Relaxed structures from a DFT study of Sn on Ru's site at the coherent twin boundary on (111) in Ru (Fm-3m)

They can include metastable forms and reference structures, such as a clean host or a free molecule. Learned potentials proposed many of the starting structures, and made any amorphous part.

A guest at one site (Ru191Sn), relaxed in r2SCAN:
192
Lattice="8.0305 -4.6364 0 0 9.2729 0 0 0 34.8831" pbc="T T T"
Ru 4.014 -2.316 0.029
Ru 6.695 -2.319 0.029
Ru 0 0 0.031
Ru 2.677 0 0.028
Ru 5.353 0 0.031
Ru 1.338 2.318 0.028
Ru 4.015 2.318 0.028
Ru 6.69 2.318 0.029
Ru 0.002 4.634 0.029
Ru 2.677 4.636 0.031
Ru 5.352 4.634 0.029
Ru 1.339 6.957 0.029
Ru 5.354 -3.091 2.23
Ru 8.027 -3.09 2.211
Ru 4.016 -0.777 2.211
Ru 6.682 -0.767 2.21
Ru 2.677 1.545 2.22
Ru 5.358 1.546 2.211
Ru 1.336 3.867 2.211
Ru 4.018 3.867 2.211
Ru 6.703 3.87 2.21
Ru 0 6.182 2.23
Ru 2.677 6.17 2.21
Ru 1.337 8.496 2.211
Ru 5.358 -1.553 4.378
Ru 2.677 -1.542 4.404
Ru 1.346 0.777 4.387
Ru 4.007 0.777 4.387
Ru 6.7 0.773 4.378
Ru 0.003 3.089 4.404
Ru 2.677 3.082 4.387
Ru 5.351 3.089 4.404
Ru 8.027 3.084 4.378
Ru 1.334 5.416 4.378
Ru 4.019 5.416 4.378
Ru 6.684 5.409 4.378
Ru 2.677 -0.073 6.521
Ru 1.275 2.355 6.521
Ru 4.079 2.355 6.521
Ru 6.694 -2.309 6.614
Ru 0.005 0.003 6.621
Ru 5.349 0.003 6.621
Ru 8.024 -0.006 6.614
Ru 6.691 2.327 6.614
Ru 2.677 4.631 6.621
Ru 5.361 4.631 6.614
Ru 1.347 6.952 6.614
Ru 4.007 6.952 6.614
Ru 5.354 -3.091 8.762
Ru 7.988 -3.101 8.762
Ru 4.045 -0.805 8.762
Ru 6.694 -0.774 8.762
Sn 2.677 1.545 8.762
Ru 5.397 1.536 8.762
Ru 1.326 3.906 8.762
Ru 4.028 3.906 8.762
Ru 6.69 3.863 8.762
Ru 0 6.182 8.762
Ru 2.677 6.184 8.762
Ru 1.308 8.468 8.762
Ru 6.694 -2.309 10.91
Ru 0.005 0.003 10.902
Ru 5.349 0.003 10.902
Ru 8.024 -0.006 10.91
Ru 6.691 2.327 10.91
Ru 2.677 4.631 10.902
Ru 5.361 4.631 10.91
Ru 1.347 6.952 10.91
Ru 4.007 6.952 10.91
Ru 2.677 -0.073 11.002
Ru 1.275 2.355 11.002
Ru 4.079 2.355 11.002
Ru 5.358 -1.553 13.145
Ru 2.677 -1.542 13.12
Ru 1.346 0.777 13.136
Ru 4.007 0.777 13.136
Ru 6.7 0.773 13.145
Ru 0.003 3.089 13.12
Ru 2.677 3.082 13.136
Ru 5.351 3.089 13.12
Ru 8.027 3.084 13.145
Ru 1.334 5.416 13.145
Ru 4.019 5.416 13.145
Ru 6.684 5.409 13.145
Ru 5.354 -3.091 15.293
Ru 8.027 -3.09 15.312
Ru 4.016 -0.777 15.312
Ru 6.682 -0.767 15.314
Ru 2.677 1.545 15.304
Ru 5.358 1.546 15.312
Ru 1.336 3.867 15.312
Ru 4.018 3.867 15.312
Ru 6.703 3.87 15.314
Ru 0 6.182 15.293
Ru 2.677 6.17 15.314
Ru 1.337 8.496 15.312
Ru 4.014 -2.316 17.494
Ru 6.695 -2.319 17.494
Ru 0 0 17.493
Ru 2.677 0 17.495
Ru 5.353 0 17.493
Ru 1.338 2.318 17.495
Ru 4.015 2.318 17.495
Ru 6.69 2.318 17.494
Ru 0.002 4.634 17.494
Ru 2.677 4.636 17.493
Ru 5.352 4.634 17.494
Ru 1.339 6.957 17.494
Ru 6.692 -3.863 19.684
Ru 2.677 -1.546 19.68
Ru 5.353 -1.546 19.684
Ru 1.338 0.773 19.68
Ru 4.015 0.773 19.68
Ru 6.692 0.773 19.684
Ru -0.001 3.091 19.68
Ru 2.677 3.091 19.68
Ru 5.354 3.091 19.68
Ru 1.338 5.409 19.684
Ru 4.016 5.409 19.684
Ru 0 7.727 19.684
Ru 5.354 -3.091 21.845
Ru 1.339 -0.773 21.846
Ru 4.015 -0.773 21.846
Ru 6.692 -0.773 21.845
Ru 0 1.546 21.846
Ru 5.353 1.546 21.846
Ru 1.338 3.863 21.846
Ru 4.015 3.863 21.846
Ru 6.692 3.864 21.845
Ru 0 6.182 21.845
Ru 2.677 6.182 21.845
Ru 2.677 1.545 21.853
Ru 4.016 -2.319 24.068
Ru 6.691 -2.319 24.068
Ru 0 0 24.068
Ru 2.677 0.001 24.067
Ru 5.354 0 24.068
Ru 1.339 2.318 24.067
Ru 4.014 2.318 24.067
Ru 6.693 2.318 24.068
Ru 0 4.637 24.068
Ru 2.677 4.637 24.068
Ru 5.354 4.637 24.068
Ru 1.338 6.954 24.068
Ru 6.693 -3.864 26.203
Ru 2.677 -1.546 26.203
Ru 5.354 -1.545 26.203
Ru 1.338 0.773 26.203
Ru 4.015 0.773 26.203
Ru 6.692 0.773 26.203
Ru 0 3.091 26.203
Ru 2.677 3.091 26.203
Ru 5.354 3.091 26.203
Ru 1.339 5.409 26.203
Ru 4.015 5.409 26.203
Ru 0 7.728 26.203
Ru 4.016 -2.319 28.338
Ru 6.691 -2.319 28.338
Ru 0 0 28.338
Ru 2.677 0.001 28.339
Ru 5.354 0 28.338
Ru 1.339 2.318 28.339
Ru 4.014 2.318 28.339
Ru 6.693 2.318 28.338
Ru 0 4.637 28.338
Ru 2.677 4.637 28.338
Ru 5.354 4.637 28.338
Ru 1.338 6.954 28.338
Ru 5.354 -3.091 30.562
Ru 1.339 -0.773 30.56
Ru 4.015 -0.773 30.56
Ru 6.692 -0.773 30.561
Ru 0 1.546 30.56
Ru 2.677 1.545 30.553
Ru 5.353 1.546 30.56
Ru 1.338 3.863 30.56
Ru 4.015 3.863 30.56
Ru 6.692 3.864 30.561
Ru 0 6.182 30.562
Ru 2.677 6.182 30.561
Ru 6.692 -3.863 32.722
Ru 2.677 -1.546 32.727
Ru 5.353 -1.546 32.722
Ru 1.338 0.773 32.726
Ru 4.015 0.773 32.726
Ru 6.692 0.773 32.722
Ru -0.001 3.091 32.727
Ru 2.677 3.091 32.726
Ru 5.354 3.091 32.727
Ru 1.338 5.409 32.722
Ru 4.016 5.409 32.722
Ru 0 7.727 32.722

A guest at one site (Ru191Sn), relaxed in r2SCAN:
192
Lattice="8.0305 -4.6364 0 0 9.2729 0 0 0 34.8831" pbc="T T T"
Ru 4.008 -2.314 0.022
Ru 6.691 -2.314 0.022
Ru 0 0 0.028
Ru 2.681 -0.001 0.022
Ru 5.354 0 0.043
Ru 1.34 2.322 0.022
Ru 4.022 2.322 0.022
Ru 6.69 2.315 0.022
Ru 0 4.628 0.022
Ru 2.677 4.636 0.043
Ru 5.35 4.636 0.022
Ru 1.341 6.951 0.022
Ru 5.347 -3.087 2.228
Ru 1.336 -0.771 2.213
Ru 4.019 -0.768 2.214
Ru 6.686 -0.772 2.214
Ru 0 1.543 2.213
Ru 2.683 1.549 2.228
Ru 5.356 1.54 2.214
Ru 1.344 3.865 2.214
Ru 4.011 3.868 2.214
Ru 6.695 3.865 2.213
Ru 0 6.175 2.228
Ru 2.675 6.176 2.214
Ru 6.643 -3.835 4.315
Ru 1.387 0.801 4.315
Ru 0 7.671 4.315
Ru 5.352 -1.557 4.391
Ru 2.662 -1.537 4.409
Ru 4.006 0.78 4.391
Ru 6.703 0.777 4.391
Ru 0 3.074 4.409
Ru 2.678 3.079 4.391
Ru 5.369 3.1 4.409
Ru 1.328 5.414 4.391
Ru 4.025 5.416 4.391
Sn 0 0 6.546
Ru 4.014 -2.317 6.635
Ru 6.653 -2.238 6.615
Ru 2.766 -0.006 6.615
Ru 5.354 0 6.635
Ru 6.642 2.244 6.615
Ru 4.017 2.319 6.635
Ru 1.377 2.399 6.615
Ru 0 4.635 6.635
Ru 2.677 4.636 6.635
Ru 5.265 4.63 6.615
Ru 1.389 6.881 6.615
Ru 5.361 -3.095 8.763
Ru 1.35 -0.779 8.821
Ru 4.016 -0.774 8.777
Ru 6.693 -0.772 8.777
Ru 2.669 1.541 8.763
Ru 5.353 1.546 8.777
Ru 0 1.559 8.821
Ru 1.338 3.865 8.777
Ru 4.015 3.863 8.777
Ru 6.681 3.857 8.821
Ru 0 6.191 8.763
Ru 2.678 6.182 8.777
Ru 4.019 -2.32 10.903
Ru 6.702 -2.302 10.927
Ru 0 0 10.914
Ru 2.686 -0.017 10.927
Ru 5.354 0 10.912
Ru 1.328 2.334 10.927
Ru 4.012 2.316 10.903
Ru 6.673 2.319 10.927
Ru 0 4.64 10.903
Ru 2.677 4.636 10.912
Ru 5.345 4.62 10.927
Ru 1.357 6.955 10.927
Ru 6.686 -3.86 13.144
Ru 2.673 -1.543 13.132
Ru 5.353 -1.549 13.139
Ru 1.344 0.776 13.144
Ru 4.013 0.775 13.139
Ru 6.696 0.774 13.139
Ru 0 3.087 13.132
Ru 2.678 3.087 13.139
Ru 5.358 3.093 13.132
Ru 1.335 5.41 13.139
Ru 4.018 5.412 13.139
Ru 0 7.72 13.144
Ru 5.352 -3.09 15.302
Ru 1.338 -0.772 15.302
Ru 4.015 -0.771 15.306
Ru 6.691 -0.774 15.306
Ru 0 1.545 15.302
Ru 2.678 1.546 15.302
Ru 5.355 1.545 15.306
Ru 1.339 3.862 15.306
Ru 4.016 3.865 15.306
Ru 6.693 3.864 15.302
Ru 0 6.18 15.302
Ru 2.675 6.182 15.306
Ru 4.016 -2.318 17.491
Ru 6.691 -2.318 17.49
Ru 0 0 17.489
Ru 2.678 0 17.49
Ru 5.354 0 17.49
Ru 1.339 2.319 17.49
Ru 4.015 2.318 17.491
Ru 6.692 2.317 17.49
Ru 0 4.637 17.491
Ru 2.677 4.636 17.49
Ru 5.353 4.637 17.49
Ru 1.339 6.954 17.49
Ru 6.693 -3.864 19.68
Ru 2.676 -1.545 19.68
Ru 5.354 -1.546 19.68
Ru 1.338 0.772 19.68
Ru 4.015 0.773 19.68
Ru 6.692 0.773 19.68
Ru 0 3.09 19.68
Ru 2.676 3.091 19.68
Ru 5.355 3.091 19.68
Ru 1.338 5.41 19.68
Ru 4.016 5.409 19.68
Ru 0 7.728 19.68
Ru 5.354 -3.091 21.843
Ru 1.34 -0.773 21.843
Ru 4.015 -0.773 21.843
Ru 6.692 -0.773 21.843
Ru 0 1.547 21.843
Ru 2.676 1.545 21.843
Ru 5.354 1.545 21.843
Ru 1.338 3.864 21.843
Ru 4.015 3.864 21.843
Ru 6.691 3.863 21.843
Ru 0 6.182 21.843
Ru 2.677 6.182 21.843
Ru 4.016 -2.319 24.066
Ru 6.692 -2.319 24.066
Ru 0 0 24.066
Ru 2.676 0.001 24.066
Ru 5.354 0 24.065
Ru 1.339 2.318 24.066
Ru 4.015 2.318 24.066
Ru 6.693 2.318 24.066
Ru 0 4.637 24.066
Ru 2.677 4.636 24.065
Ru 5.354 4.637 24.066
Ru 1.338 6.955 24.066
Ru 6.692 -3.864 26.201
Ru 2.677 -1.545 26.201
Ru 5.354 -1.545 26.201
Ru 1.338 0.773 26.201
Ru 4.016 0.773 26.201
Ru 6.692 0.772 26.201
Ru 0 3.091 26.201
Ru 2.677 3.092 26.201
Ru 5.354 3.091 26.201
Ru 1.339 5.409 26.201
Ru 4.015 5.409 26.201
Ru 0 7.727 26.201
Ru 4.016 -2.319 28.336
Ru 6.692 -2.319 28.335
Ru 0 0 28.332
Ru 2.677 0 28.335
Ru 5.354 0 28.336
Ru 1.339 2.318 28.335
Ru 4.015 2.318 28.336
Ru 6.693 2.318 28.335
Ru 0 4.637 28.336
Ru 2.677 4.636 28.336
Ru 5.354 4.637 28.335
Ru 1.338 6.955 28.335
Ru 5.352 -3.09 30.561
Ru 1.338 -0.773 30.558
Ru 4.015 -0.772 30.558
Ru 6.691 -0.773 30.558
Ru 0 1.545 30.558
Ru 2.679 1.546 30.561
Ru 5.354 1.545 30.558
Ru 1.339 3.863 30.558
Ru 4.015 3.864 30.558
Ru 6.692 3.864 30.558
Ru 0 6.18 30.561
Ru 2.676 6.181 30.558
Ru 6.692 -3.863 32.722
Ru 2.675 -1.544 32.722
Ru 5.354 -1.547 32.721
Ru 1.339 0.773 32.722
Ru 4.014 0.773 32.721
Ru 6.693 0.774 32.721
Ru 0 3.089 32.722
Ru 2.676 3.089 32.721
Ru 5.356 3.092 32.722
Ru 1.337 5.41 32.721
Ru 4.017 5.41 32.721
Ru 0 7.727 32.722

A guest at one site (Ru191Sn), relaxed in r2SCAN:
192
Lattice="8.0305 -4.6364 0 0 9.2729 0 0 0 34.8831" pbc="T T T"
Ru 6.69 -2.317 0.041
Ru 0.005 0.003 0.027
Ru 2.672 0.003 0.027
Ru 5.362 0.003 0.022
Ru 8.024 0.006 0.022
Ru 1.338 2.313 0.027
Ru 4.017 2.319 0.041
Ru 6.691 2.309 0.022
Ru 2.684 4.642 0.022
Ru 5.345 4.639 0.022
Ru 4.017 6.946 0.022
Ru 1.338 6.953 0.041
Ru 7.982 -3.063 2.143
Ru 2.725 1.574 2.143
Ru 1.338 8.444 2.143
Ru 5.362 -3.081 2.222
Ru 3.997 -0.762 2.247
Ru 6.687 -0.785 2.222
Ru 5.345 1.556 2.222
Ru 1.338 3.842 2.247
Ru 4.02 3.851 2.222
Ru 6.711 3.874 2.247
Ru 0.013 6.184 2.222
Ru 2.664 6.184 2.222
Ru 5.354 -1.545 4.397
Ru 7.986 -1.472 4.404
Sn 1.338 0.773 4.411
Ru 4.101 0.775 4.404
Ru 6.692 0.773 4.387
Ru 7.989 3.016 4.404
Ru 5.354 3.091 4.397
Ru 2.721 3.164 4.404
Ru 1.338 5.409 4.397
Ru 4.015 5.409 4.387
Ru 6.607 5.411 4.404
Ru 2.718 7.653 4.404
Ru 4.016 -2.296 6.635
Ru 6.707 -2.327 6.623
Ru 5.335 -0.012 6.635
Ru 4.001 2.31 6.623
Ru 6.691 2.34 6.635
Ru 0.019 4.626 6.635
Ru 2.657 4.626 6.635
Ru 5.372 4.625 6.635
Ru 1.338 6.971 6.623
Ru 2.728 -0.029 6.699
Ru 1.338 2.377 6.699
Ru 7.98 4.607 6.699
Ru 5.354 -3.091 8.775
Ru 8.026 -3.088 8.78
Ru 4.022 -0.777 8.772
Ru 6.692 -0.773 8.775
Ru 2.681 1.548 8.78
Ru 5.354 1.545 8.775
Ru 1.338 3.872 8.772
Ru 4.015 3.864 8.775
Ru 6.685 3.86 8.772
Ru 0 6.182 8.775
Ru 2.677 6.182 8.775
Ru 1.338 8.495 8.78
Ru 6.693 -2.319 10.903
Ru 0.004 0.002 10.922
Ru 2.673 0.002 10.922
Ru 5.356 0.006 10.913
Ru 8.025 -0.001 10.913
Ru 1.338 2.314 10.922
Ru 4.014 2.318 10.903
Ru 6.696 2.314 10.913
Ru 2.683 4.635 10.913
Ru 5.352 4.642 10.913
Ru 1.338 6.956 10.903
Ru 4.011 6.95 10.913
Ru 2.68 -1.545 13.136
Ru 5.351 -1.544 13.137
Ru 1.338 0.773 13.131
Ru 4.016 0.77 13.136
Ru 6.692 0.773 13.134
Ru 0.002 3.093 13.136
Ru 2.675 3.093 13.136
Ru 5.356 3.092 13.137
Ru 8.028 3.091 13.136
Ru 1.338 5.406 13.137
Ru 4.015 5.409 13.134
Ru 6.691 5.407 13.136
Ru 5.354 -3.091 15.299
Ru 8.029 -3.09 15.3
Ru 4.015 -0.773 15.296
Ru 6.692 -0.773 15.299
Ru 2.678 1.546 15.3
Ru 5.353 1.546 15.299
Ru 1.338 3.863 15.296
Ru 4.015 3.863 15.299
Ru 6.693 3.864 15.296
Ru 0.001 6.182 15.299
Ru 2.676 6.182 15.299
Ru 1.338 8.498 15.3
Ru 4.015 -2.319 17.488
Ru 6.692 -2.318 17.487
Ru 0.001 0 17.488
Ru 2.676 0 17.488
Ru 5.354 0.001 17.488
Ru 1.338 2.317 17.488
Ru 4.015 2.318 17.487
Ru 6.692 2.318 17.488
Ru -0.001 4.636 17.488
Ru 2.677 4.636 17.488
Ru 5.353 4.637 17.488
Ru 1.338 6.955 17.487
Ru 6.692 -3.864 19.675
Ru 2.677 -1.546 19.675
Ru 5.354 -1.545 19.676
Ru 1.338 0.773 19.676
Ru 4.016 0.772 19.675
Ru 6.692 0.773 19.676
Ru 0 3.092 19.675
Ru 2.677 3.092 19.675
Ru 5.354 3.091 19.676
Ru 1.338 5.409 19.676
Ru 4.015 5.409 19.676
Ru -0.001 7.727 19.675
Ru 5.354 -3.091 21.84
Ru 1.338 -0.773 21.839
Ru 4.016 -0.773 21.839
Ru 6.692 -0.773 21.84
Ru 0 1.545 21.839
Ru 2.677 1.545 21.839
Ru 5.353 1.546 21.84
Ru 1.338 3.864 21.839
Ru 4.015 3.863 21.84
Ru 6.692 3.864 21.839
Ru 0 6.182 21.84
Ru 2.676 6.182 21.84
Ru 4.015 -2.318 24.063
Ru 6.692 -2.318 24.063
Ru 0 0 24.062
Ru 2.677 0 24.062
Ru 5.353 0 24.063
Ru 1.338 2.319 24.062
Ru 4.016 2.319 24.063
Ru 6.693 2.318 24.063
Ru 0 4.636 24.063
Ru 2.677 4.636 24.063
Ru 5.354 4.637 24.063
Ru 1.338 6.954 24.063
Ru 6.692 -3.864 26.198
Ru 2.677 -1.545 26.198
Ru 5.354 -1.546 26.198
Ru 1.338 0.773 26.195
Ru 4.015 0.773 26.198
Ru 6.692 0.773 26.197
Ru 0 3.091 26.198
Ru 2.677 3.091 26.198
Ru 5.353 3.091 26.198
Ru 1.338 5.41 26.198
Ru 4.015 5.409 26.197
Ru 0 7.727 26.198
Ru 4.015 -2.319 28.332
Ru 6.69 -2.317 28.336
Ru 2.678 -0.001 28.334
Ru 5.354 0 28.332
Ru 1.338 2.32 28.334
Ru 4.017 2.319 28.336
Ru 6.692 2.318 28.332
Ru 0 4.636 28.332
Ru 2.677 4.636 28.332
Ru 5.354 4.637 28.332
Ru 8.029 4.636 28.334
Ru 1.338 6.952 28.336
Ru 5.355 -3.091 30.556
Ru 1.338 -0.772 30.554
Ru 4.013 -0.772 30.557
Ru 6.693 -0.774 30.556
Ru 0 1.545 30.554
Ru 2.677 1.545 30.554
Ru 5.352 1.546 30.556
Ru 1.338 3.862 30.557
Ru 4.015 3.862 30.556
Ru 6.694 3.865 30.557
Ru 0.001 6.183 30.556
Ru 2.676 6.183 30.556
Ru 2.679 -1.548 32.715
Ru 5.345 -1.541 32.715
Ru 1.338 0.773 32.721
Ru 4.019 0.772 32.715
Ru 6.692 0.773 32.736
Ru -0.001 3.094 32.715
Ru 2.678 3.094 32.715
Ru 5.362 3.096 32.715
Ru 8.028 3.089 32.715
Ru 1.338 5.4 32.715
Ru 4.015 5.409 32.736
Ru 6.689 5.408 32.715

A guest at one site (Ru191Sn), relaxed in r2SCAN:
192
Lattice="8.0305 -4.6364 0 0 9.2729 0 0 0 34.8831" pbc="T T T"
Ru 6.702 -2.31 0.031
Ru 0.015 0.009 0.047
Ru 5.338 0.009 0.047
Ru 8.029 -0.012 0.031
Ru 6.682 2.326 0.031
Ru 2.677 4.619 0.047
Ru 5.355 4.624 0.031
Ru 1.35 6.959 0.031
Ru 4.004 6.959 0.031
Ru 5.354 -3.091 2.232
Ru 7.946 -3.091 2.23
Ru 4.057 -0.846 2.23
Ru 6.692 -0.772 2.233
Sn 2.677 1.545 2.228
Ru 5.438 1.546 2.23
Ru 1.296 3.937 2.23
Ru 4.058 3.937 2.23
Ru 6.693 3.864 2.233
Ru 0 6.182 2.232
Ru 2.677 6.181 2.233
Ru 1.296 8.427 2.23
Ru 2.677 -1.527 4.384
Ru 5.358 -1.533 4.407
Ru 6.683 0.763 4.407
Ru 0.016 3.082 4.384
Ru 5.338 3.082 4.384
Ru 8.026 3.103 4.407
Ru 1.351 5.407 4.407
Ru 4.002 5.407 4.407
Ru 6.701 5.399 4.407
Ru 1.289 0.744 4.492
Ru 4.065 0.744 4.492
Ru 2.677 3.148 4.492
Ru 4.025 -2.324 6.643
Ru 6.682 -2.324 6.643
Ru 0.001 0 6.619
Ru 2.677 0.009 6.637
Ru 5.353 0 6.619
Ru 1.346 2.314 6.637
Ru 4.008 2.314 6.637
Ru 6.702 2.312 6.643
Ru 0 4.648 6.643
Ru 2.677 4.636 6.619
Ru 5.354 4.648 6.643
Ru 1.328 6.949 6.643
Ru 5.354 -3.091 8.765
Ru 8.029 -3.093 8.778
Ru 4.018 -0.773 8.778
Ru 6.697 -0.775 8.778
Ru 2.677 1.545 8.775
Ru 5.356 1.543 8.778
Ru 1.339 3.866 8.778
Ru 4.015 3.866 8.778
Ru 6.688 3.861 8.778
Ru 0 6.182 8.765
Ru 2.677 6.187 8.778
Ru 1.336 8.499 8.778
Ru 4.013 -2.315 10.916
Ru 6.696 -2.318 10.916
Ru 2.677 -0.004 10.909
Ru 5.356 -0.002 10.904
Ru 1.335 2.32 10.909
Ru 4.019 2.32 10.909
Ru 6.688 2.318 10.916
Ru 0.002 4.633 10.916
Ru 2.677 4.64 10.904
Ru 5.352 4.633 10.916
Ru 8.028 4.635 10.904
Ru 1.34 6.958 10.916
Ru 6.691 -3.863 13.134
Ru 2.677 -1.545 13.13
Ru 5.353 -1.547 13.134
Ru 1.34 0.774 13.133
Ru 4.014 0.774 13.133
Ru 6.694 0.774 13.134
Ru 0.001 3.091 13.13
Ru 2.677 3.089 13.133
Ru 5.353 3.091 13.13
Ru 1.337 5.41 13.134
Ru 4.017 5.41 13.134
Ru 0 7.726 13.134
Ru 5.354 -3.091 15.295
Ru 1.338 -0.772 15.298
Ru 4.016 -0.772 15.298
Ru 6.692 -0.773 15.298
Ru 0 1.544 15.298
Ru 2.677 1.545 15.294
Ru 5.354 1.544 15.298
Ru 1.339 3.864 15.298
Ru 4.014 3.864 15.298
Ru 6.692 3.864 15.298
Ru 0 6.182 15.295
Ru 2.677 6.182 15.298
Ru 4.015 -2.318 17.485
Ru 6.692 -2.318 17.485
Ru 0 0 17.485
Ru 2.677 0 17.485
Ru 5.354 0 17.485
Ru 1.339 2.318 17.485
Ru 4.015 2.318 17.485
Ru 6.692 2.318 17.485
Ru 0 4.636 17.485
Ru 2.677 4.637 17.485
Ru 5.354 4.636 17.485
Ru 1.338 6.955 17.485
Ru 6.692 -3.864 19.673
Ru 2.677 -1.546 19.674
Ru 5.354 -1.545 19.673
Ru 1.338 0.773 19.674
Ru 4.015 0.773 19.674
Ru 6.692 0.773 19.673
Ru 0 3.091 19.674
Ru 2.677 3.091 19.674
Ru 5.354 3.091 19.674
Ru 1.339 5.409 19.673
Ru 4.015 5.409 19.673
Ru 0 7.728 19.673
Ru 5.354 -3.091 21.838
Ru 1.339 -0.773 21.837
Ru 4.015 -0.773 21.837
Ru 6.692 -0.773 21.837
Ru 0 1.546 21.837
Ru 2.677 1.545 21.838
Ru 5.354 1.546 21.837
Ru 1.338 3.863 21.837
Ru 4.016 3.863 21.837
Ru 6.692 3.864 21.837
Ru 0 6.182 21.838
Ru 2.677 6.182 21.837
Ru 4.016 -2.319 24.059
Ru 6.692 -2.318 24.059
Ru 0.001 0 24.06
Ru 2.677 0 24.06
Ru 5.353 0 24.06
Ru 1.339 2.318 24.06
Ru 4.015 2.318 24.06
Ru 6.693 2.318 24.059
Ru 0 4.637 24.059
Ru 2.677 4.636 24.06
Ru 5.354 4.637 24.059
Ru 1.338 6.954 24.059
Ru 6.692 -3.863 26.195
Ru 2.677 -1.546 26.197
Ru 5.353 -1.545 26.195
Ru 1.339 0.773 26.196
Ru 4.015 0.773 26.196
Ru 6.692 0.773 26.195
Ru -0.001 3.091 26.197
Ru 2.677 3.091 26.196
Ru 5.354 3.091 26.197
Ru 1.338 5.409 26.195
Ru 4.015 5.409 26.195
Ru 0 7.728 26.195
Ru 4.013 -2.316 28.33
Ru 6.695 -2.317 28.33
Ru 0.001 0.001 28.333
Ru 2.677 -0.002 28.33
Ru 5.353 0.001 28.333
Ru 1.336 2.319 28.33
Ru 4.017 2.319 28.33
Ru 6.689 2.319 28.33
Ru 0.001 4.633 28.33
Ru 2.677 4.635 28.333
Ru 5.353 4.633 28.33
Ru 1.341 6.957 28.33
Ru 8.027 -3.092 30.547
Ru 4.018 -0.775 30.547
Ru 6.684 -0.768 30.548
Ru 5.357 1.545 30.547
Ru 1.338 3.867 30.547
Ru 4.016 3.867 30.547
Ru 6.7 3.868 30.548
Ru 2.677 6.172 30.548
Ru 1.336 8.498 30.547
Ru 5.354 -3.091 30.568
Ru 2.677 1.545 30.553
Ru 0 6.182 30.568
Ru 6.686 -3.86 32.716
Ru 5.354 -1.553 32.716
Ru 2.677 -1.546 32.734
Ru 1.343 0.776 32.717
Ru 4.01 0.776 32.717
Ru 6.699 0.777 32.716
Ru 0 3.091 32.734
Ru 2.677 3.085 32.717
Ru 5.354 3.091 32.734
Ru 1.332 5.413 32.716
Ru 4.022 5.413 32.716
Ru 0 7.72 32.716
Ru 2.677 -0.055 34.84
Ru 1.29 2.346 34.84
Ru 4.063 2.346 34.84
